Relaxed structures from a DFT study of the reaction H2(g) + Br* → H* + HBr(g) (exchange with a surface group; the two bonds swap partners) at a surface Ge atom on Br-covered Ge(001)-2×1

They can include metastable forms and reference structures, such as a clean host or a free molecule. Learned potentials proposed many of the starting structures, and made any amorphous part.

A slab (Br16Ge112H34), relaxed in r2SCAN+rVV10 with the first 64 atoms held:
162
Lattice="16.001 0 0 0 16.001 0 0 0 27.5" pbc="T T F"
H 2 0.829 6
H 6 0.829 6
H 10.001 0.829 6
H 14.001 0.829 6
H 2 3.171 6
H 6 3.171 6
H 10.001 3.171 6
H 14.001 3.171 6
H 2 4.829 6
H 6 4.829 6
H 10.001 4.829 6
H 14.001 4.829 6
H 2 7.171 6
H 6 7.171 6
H 10.001 7.171 6
H 14.001 7.171 6
H 2 8.83 6
H 6 8.83 6
H 10.001 8.83 6
H 14.001 8.83 6
H 2 11.172 6
H 6 11.172 6
H 10.001 11.172 6
H 14.001 11.172 6
H 2 12.83 6
H 6 12.83 6
H 10.001 12.83 6
H 14.001 12.83 6
H 2 15.172 6
H 6 15.172 6
H 10.001 15.172 6
H 14.001 15.172 6
Ge 2 2 7
Ge 6 2 7
Ge 10.001 2 7
Ge 14.001 2 7
Ge 2 6 7
Ge 6 6 7
Ge 10.001 6 7
Ge 14.001 6 7
Ge 2 10.001 7
Ge 6 10.001 7
Ge 10.001 10.001 7
Ge 14.001 10.001 7
Ge 2 14.001 7
Ge 6 14.001 7
Ge 10.001 14.001 7
Ge 14.001 14.001 7
Ge 0 2 8.414
Ge 4 2 8.414
Ge 8.001 2 8.414
Ge 12.001 2 8.414
Ge 0 6 8.414
Ge 4 6 8.414
Ge 8.001 6 8.414
Ge 12.001 6 8.414
Ge 0 10.001 8.414
Ge 4 10.001 8.414
Ge 8.001 10.001 8.414
Ge 12.001 10.001 8.414
Ge 0 14.001 8.414
Ge 4 14.001 8.414
Ge 8.001 14.001 8.414
Ge 12.001 14.001 8.414
Ge 4.028 0 9.823
Ge 7.973 0 9.823
Ge 12.028 0 9.823
Ge 15.973 0 9.823
Ge 4.027 4 9.823
Ge 7.973 4 9.823
Ge 12.028 4 9.823
Ge 15.973 4.001 9.823
Ge 4.028 8 9.823
Ge 7.973 8.001 9.823
Ge 12.028 8 9.823
Ge 15.973 8.001 9.823
Ge 4.028 12.001 9.823
Ge 7.973 12.001 9.823
Ge 12.028 12 9.823
Ge 15.973 12.001 9.823
Ge 2 0 11.159
Ge 10.001 0 11.159
Ge 2 4 11.159
Ge 10 4 11.159
Ge 2 8.001 11.159
Ge 10.001 8 11.159
Ge 2 12.001 11.159
Ge 10.001 12.001 11.159
Ge 6 0 11.31
Ge 14.001 0 11.31
Ge 6 4 11.31
Ge 14.001 4 11.31
Ge 6 8.001 11.311
Ge 14.001 8 11.31
Ge 6 12.001 11.31
Ge 14.001 12.001 11.31
Ge 2 2 12.535
Ge 10 2 12.535
Ge 1.999 6.001 12.535
Ge 10 6 12.534
Ge 2 10.001 12.535
Ge 10.001 10.001 12.534
Ge 2 14.001 12.535
Ge 10 14.001 12.534
Ge 6 2 12.767
Ge 14.001 2 12.767
Ge 6 6 12.767
Ge 14 6 12.768
Ge 6 10.001 12.767
Ge 14.001 10.001 12.767
Ge 6 14.001 12.767
Ge 14.001 14.001 12.767
Ge 0.09 2 14.079
Ge 3.91 2 14.079
Ge 8.091 2 14.079
Ge 11.91 2 14.079
Ge 0.09 5.999 14.079
Ge 3.909 6 14.079
Ge 8.09 6 14.078
Ge 11.91 6.001 14.079
Ge 0.09 10 14.079
Ge 3.909 10.001 14.079
Ge 8.091 10.001 14.078
Ge 11.91 10.001 14.079
Ge 0.09 14 14.079
Ge 3.909 14.001 14.08
Ge 8.091 14.002 14.078
Ge 11.91 14.001 14.078
Ge 0.74 -0.001 15.335
Ge 3.26 0.001 15.335
Ge 8.741 0 15.335
Ge 11.26 0.001 15.335
Ge 0.739 3.999 15.335
Ge 3.259 4 15.335
Ge 8.74 4 15.335
Ge 11.259 4.001 15.335
Ge 0.739 8 15.335
Ge 3.259 8.001 15.335
Ge 8.74 8 15.334
Ge 11.26 8.001 15.335
Ge 0.739 12 15.335
Ge 3.259 12.001 15.336
Ge 8.74 12.001 15.334
Ge 11.26 12.002 15.335
Br 4.024 0.002 17.507
Br 7.978 -0.001 17.507
Br 12.024 0.001 17.507
Br 15.978 0.001 17.507
Br 4.021 4.002 17.508
Br 7.977 3.999 17.508
Br 12.021 4.001 17.507
Br 15.977 4.001 17.508
Br 4.02 8.002 17.508
Br 7.974 7.996 17.505
Br 12.02 8 17.508
Br 15.977 8 17.507
Br 4.019 12.002 17.509
Br 7.976 12.001 17.505
Br 12.023 12.004 17.507
Br 15.978 12.001 17.508
H 9.638 9.934 19.958
H 10.367 10.07 19.977

A slab (Br16Ge112H34), relaxed in r2SCAN+rVV10 with the first 64 atoms held:
162
Lattice="16.001 0 0 0 16.001 0 0 0 27.5" pbc="T T F"
H 2 0.829 6
H 6 0.829 6
H 10.001 0.829 6
H 14.001 0.829 6
H 2 3.171 6
H 6 3.171 6
H 10.001 3.171 6
H 14.001 3.171 6
H 2 4.829 6
H 6 4.829 6
H 10.001 4.829 6
H 14.001 4.829 6
H 2 7.171 6
H 6 7.171 6
H 10.001 7.171 6
H 14.001 7.171 6
H 2 8.83 6
H 6 8.83 6
H 10.001 8.83 6
H 14.001 8.83 6
H 2 11.172 6
H 6 11.172 6
H 10.001 11.172 6
H 14.001 11.172 6
H 2 12.83 6
H 6 12.83 6
H 10.001 12.83 6
H 14.001 12.83 6
H 2 15.172 6
H 6 15.172 6
H 10.001 15.172 6
H 14.001 15.172 6
Ge 2 2 7
Ge 6 2 7
Ge 10.001 2 7
Ge 14.001 2 7
Ge 2 6 7
Ge 6 6 7
Ge 10.001 6 7
Ge 14.001 6 7
Ge 2 10.001 7
Ge 6 10.001 7
Ge 10.001 10.001 7
Ge 14.001 10.001 7
Ge 2 14.001 7
Ge 6 14.001 7
Ge 10.001 14.001 7
Ge 14.001 14.001 7
Ge 0 2 8.414
Ge 4 2 8.414
Ge 8.001 2 8.414
Ge 12.001 2 8.414
Ge 0 6 8.414
Ge 4 6 8.414
Ge 8.001 6 8.414
Ge 12.001 6 8.414
Ge 0 10.001 8.414
Ge 4 10.001 8.414
Ge 8.001 10.001 8.414
Ge 12.001 10.001 8.414
Ge 0 14.001 8.414
Ge 4 14.001 8.414
Ge 8.001 14.001 8.414
Ge 12.001 14.001 8.414
Ge 4.028 0 9.823
Ge 7.972 0 9.823
Ge 12.028 0 9.822
Ge 15.974 0 9.822
Ge 4.029 4.001 9.825
Ge 7.971 4.002 9.825
Ge 12.026 3.999 9.82
Ge 15.975 3.999 9.82
Ge 4.029 8 9.825
Ge 7.971 8.001 9.826
Ge 12.028 8 9.821
Ge 15.974 8.001 9.821
Ge 4.03 12 9.825
Ge 7.971 12 9.825
Ge 12.026 12.002 9.82
Ge 15.975 12.002 9.82
Ge 2 0 11.159
Ge 10.001 0 11.159
Ge 2 4 11.159
Ge 10 4 11.159
Ge 1.999 8.001 11.159
Ge 10.002 8 11.159
Ge 2 12.001 11.159
Ge 10 12.001 11.159
Ge 6 0 11.312
Ge 14.001 0 11.308
Ge 6 4.006 11.319
Ge 14 3.993 11.3
Ge 6 8.001 11.32
Ge 14.001 8 11.306
Ge 6 11.994 11.32
Ge 14.001 12.007 11.3
Ge 2 2.001 12.535
Ge 10.001 2 12.535
Ge 1.996 6 12.534
Ge 10.004 6 12.534
Ge 1.996 10.001 12.534
Ge 10.005 10.001 12.534
Ge 2 14.001 12.535
Ge 10.001 14.001 12.535
Ge 14.001 5.99 12.75
Ge 14.001 10.011 12.75
Ge 6 2.001 12.77
Ge 14.001 1.999 12.765
Ge 6 6.005 12.787
Ge 6 9.995 12.788
Ge 6 14 12.77
Ge 14 14.002 12.764
Ge 0.089 1.999 14.078
Ge 3.908 2.001 14.08
Ge 8.092 2.001 14.08
Ge 11.912 1.999 14.078
Ge 0.077 5.99 14.066
Ge 3.891 6.009 14.092
Ge 8.108 6.009 14.092
Ge 11.923 5.991 14.066
Ge 0.077 10.01 14.066
Ge 3.892 9.992 14.093
Ge 8.109 9.991 14.092
Ge 11.923 10.011 14.066
Ge 0.089 14.001 14.077
Ge 3.908 14 14.081
Ge 8.092 14 14.08
Ge 11.912 14.002 14.078
H 5.999 7.985 15.12
Ge 0.739 -0.001 15.334
Ge 3.258 0.001 15.336
Ge 8.742 0 15.336
Ge 11.262 0 15.335
Ge 0.733 3.999 15.335
Ge 3.253 4 15.336
Ge 8.746 4 15.336
Ge 11.266 4 15.335
Ge 0.678 8 15.319
Ge 11.322 8.001 15.319
Ge 0.733 12.001 15.335
Ge 3.252 12.001 15.337
Ge 8.746 12.001 15.335
Ge 11.266 12.002 15.336
Ge 3.179 8.001 15.35
Ge 8.821 8 15.35
H 6.001 8.012 15.868
Br 4.02 0.003 17.509
Br 7.981 -0.001 17.509
Br 12.025 0 17.507
Br 15.976 0.001 17.506
Br 4.02 4.002 17.508
Br 7.977 4.001 17.507
Br 12.027 4.005 17.508
Br 15.972 4.004 17.508
Br 12.104 8.001 17.483
Br 15.898 8.001 17.483
Br 4.018 12.001 17.509
Br 7.974 12 17.505
Br 12.024 11.997 17.509
Br 15.971 11.997 17.507
Br 3.815 8.005 17.572
Br 8.185 8.001 17.572

A slab (Br15Ge112H33), relaxed in r2SCAN+rVV10 with the first 64 atoms held:
160
Lattice="16.001 0 0 0 16.001 0 0 0 27.5" pbc="T T F"
H 2 0.829 6
H 6 0.829 6
H 10.001 0.829 6
H 14.001 0.829 6
H 2 3.171 6
H 6 3.171 6
H 10.001 3.171 6
H 14.001 3.171 6
H 2 4.829 6
H 6 4.829 6
H 10.001 4.829 6
H 14.001 4.829 6
H 2 7.171 6
H 6 7.171 6
H 10.001 7.171 6
H 14.001 7.171 6
H 2 8.83 6
H 6 8.83 6
H 10.001 8.83 6
H 14.001 8.83 6
H 2 11.172 6
H 6 11.172 6
H 10.001 11.172 6
H 14.001 11.172 6
H 2 12.83 6
H 6 12.83 6
H 10.001 12.83 6
H 14.001 12.83 6
H 2 15.172 6
H 6 15.172 6
H 10.001 15.172 6
H 14.001 15.172 6
Ge 2 2 7
Ge 6 2 7
Ge 10.001 2 7
Ge 14.001 2 7
Ge 2 6 7
Ge 6 6 7
Ge 10.001 6 7
Ge 14.001 6 7
Ge 2 10.001 7
Ge 6 10.001 7
Ge 10.001 10.001 7
Ge 14.001 10.001 7
Ge 2 14.001 7
Ge 6 14.001 7
Ge 10.001 14.001 7
Ge 14.001 14.001 7
Ge 0 2 8.414
Ge 4 2 8.414
Ge 8.001 2 8.414
Ge 12.001 2 8.414
Ge 0 6 8.414
Ge 4 6 8.414
Ge 8.001 6 8.414
Ge 12.001 6 8.414
Ge 0 10.001 8.414
Ge 4 10.001 8.414
Ge 8.001 10.001 8.414
Ge 12.001 10.001 8.414
Ge 0 14.001 8.414
Ge 4 14.001 8.414
Ge 8.001 14.001 8.414
Ge 12.001 14.001 8.414
Ge 4.027 0 9.824
Ge 7.973 -0.001 9.824
Ge 12.024 0.001 9.825
Ge 15.971 0 9.823
Ge 4.03 4.001 9.822
Ge 7.974 3.998 9.821
Ge 12.029 4.001 9.825
Ge 15.971 4.001 9.824
Ge 4.026 8 9.822
Ge 7.974 8 9.821
Ge 12.031 8 9.819
Ge 15.974 8.002 9.824
Ge 4.031 12 9.823
Ge 7.975 12.001 9.822
Ge 12.03 12.002 9.825
Ge 15.972 12.001 9.825
Ge 1.999 0 11.16
Ge 9.996 -0.001 11.167
Ge 2 4.001 11.159
Ge 10 3.998 11.159
Ge 2 8 11.155
Ge 10.005 7.999 11.151
Ge 2 12.002 11.157
Ge 10.001 11.999 11.159
Ge 6.001 0 11.312
Ge 13.999 0.001 11.31
Ge 6.006 3.999 11.309
Ge 14 4.005 11.317
Ge 6 7.999 11.306
Ge 14.001 8.002 11.311
Ge 6.005 12.001 11.31
Ge 14.001 11.999 11.317
Ge 1.998 2.001 12.534
Ge 9.995 2.003 12.541
Ge 2.001 6.002 12.531
Ge 10.002 6.003 12.524
Ge 1.997 10 12.53
Ge 10.003 9.996 12.524
Ge 1.999 14.001 12.533
Ge 9.997 13.996 12.54
Ge 6.002 2 12.768
Ge 13.998 2.001 12.767
Ge 6.01 6 12.761
Ge 14 6.008 12.775
Ge 6.011 9.999 12.761
Ge 13.999 9.995 12.775
Ge 6.001 14 12.768
Ge 13.999 14.002 12.768
Ge 0.087 1.998 14.076
Ge 3.91 2.001 14.076
Ge 8.085 2.003 14.092
Ge 11.908 2.004 14.079
Ge 0.097 6.007 14.084
Ge 3.917 5.997 14.064
Ge 8.101 6.03 14.07
Ge 11.903 6.011 14.078
Ge 0.094 9.993 14.084
Ge 3.916 10.005 14.062
Ge 8.103 9.971 14.068
Ge 11.899 9.99 14.079
Ge 0.09 14.001 14.077
Ge 3.909 14.001 14.075
Ge 8.087 13.996 14.09
Ge 11.909 13.999 14.078
Ge 0.74 0 15.336
Ge 3.26 0.001 15.332
Ge 8.742 -0.001 15.341
Ge 11.264 0.001 15.334
Ge 0.741 4 15.33
Ge 3.26 4.004 15.33
Ge 8.737 4.023 15.319
Ge 11.257 4.006 15.33
Ge 3.294 8.001 15.32
Ge 11.211 8 15.338
Ge 0.741 12 15.33
Ge 3.26 12 15.329
Ge 8.735 11.976 15.322
Ge 11.256 11.996 15.329
Ge 0.768 8 15.351
Ge 8.709 8.001 15.375
H 8.188 8.001 16.813
Br 4.03 0.008 17.501
Br 12.034 0.001 17.502
Br 15.987 0 17.512
Br 4.021 4.002 17.503
Br 12.013 4.004 17.507
Br 15.975 3.996 17.502
Br 7.982 4.126 17.497
Br 0.034 8.004 17.534
Br 4.186 8.009 17.452
Br 12.013 7.999 17.506
Br 7.976 11.85 17.501
Br 4.019 11.997 17.504
Br 12.018 12.004 17.503
Br 15.975 12.003 17.501
Br 7.989 15.993 17.518
